Relaxed structures: P-3m1 PdTe2(0001) on P63mc CdS(10-10)

2 cells of PdTe2(0001) on 1 of CdS(10-10), with [11-20] along [1-210]; the film is strained by +2.3% and −3.8% in the plane and +1.4% along its normal. The learned potential PET-MAD placed the film on the substrate, for up to three pairs of terminations. DFT then relaxed up to 6 Å on each side of the interface, with the rest of the substrate held and the rest of the film rigid, and the same atoms of each slab alone.

The interface (12 Cd, 6 Pd, 12 S and 12 Te atoms), relaxed in r2SCAN+rVV10:
42
Lattice="4.1492 0 0 0 6.7608 0 0 0 50.4" pbc="T T F"
S 2.075 4.019 7.675
Cd 2.078 6.305 8.427
Cd 0 3.365 8.915
S 0.002 0.775 9.064
S 0 4.176 11.381
Cd 0 6.713 11.483
S 2.075 0.842 12.607
Cd 2.075 3.383 12.607
Cd 2.075 0.003 15.003
S 2.075 4.223 15.003
S 0 0.842 16.201
Cd 0 3.383 16.201
Cd 0 0.003 18.596
S 0 4.223 18.596
S 2.075 0.842 19.794
Cd 2.075 3.383 19.794
Cd 2.075 0.003 22.189
S 2.075 4.223 22.189
S 0 0.825 23.39
Cd 0 3.363 23.354
S 0.008 4.209 25.75
Cd 0.007 0.016 25.808
Cd 2.083 3.221 26.79
S 2.081 0.738 27.06
Te 2.087 4.572 29.469
Te 0.013 1.347 29.588
Pd 0.013 5.722 30.826
Pd 2.087 2.357 30.977
Te 2.088 0.035 32.244
Te 0.012 3.468 32.314
Te 0.013 1.12 34.694
Te 2.088 4.5 34.694
Pd 2.089 2.203 36.082
Pd 0.015 5.583 36.082
Te 0.017 3.286 37.47
Te 2.092 6.667 37.47
Te 0.011 0.963 39.942
Te 2.086 4.343 39.942
Pd 2.087 2.038 41.308
Pd 0.013 5.418 41.308
Te 0.015 3.11 42.696
Te 2.089 6.491 42.696

The strained slab of P-3m1 PdTe2(0001) alone (6 Pd and 12 Te atoms), relaxed in r2SCAN+rVV10:
18
Lattice="4.1492 0 0 0 6.7608 0 0 0 26.88" pbc="T T F"
Te 0.02 1.271 6.828
Te 2.095 4.651 6.828
Pd 2.093 2.345 8.217
Pd 0.018 5.725 8.217
Te 2.092 0.04 9.58
Te 0.017 3.421 9.581
Te 0.019 1.091 12.049
Te 2.094 4.472 12.049
Pd 2.095 2.174 13.438
Pd 0.02 5.554 13.438
Te 0.023 3.258 14.825
Te 2.098 6.638 14.825
Te 0.017 0.934 17.298
Te 2.092 4.314 17.298
Pd 2.093 2.009 18.664
Pd 0.019 5.389 18.664
Te 0.02 3.082 20.052
Te 2.095 6.462 20.052
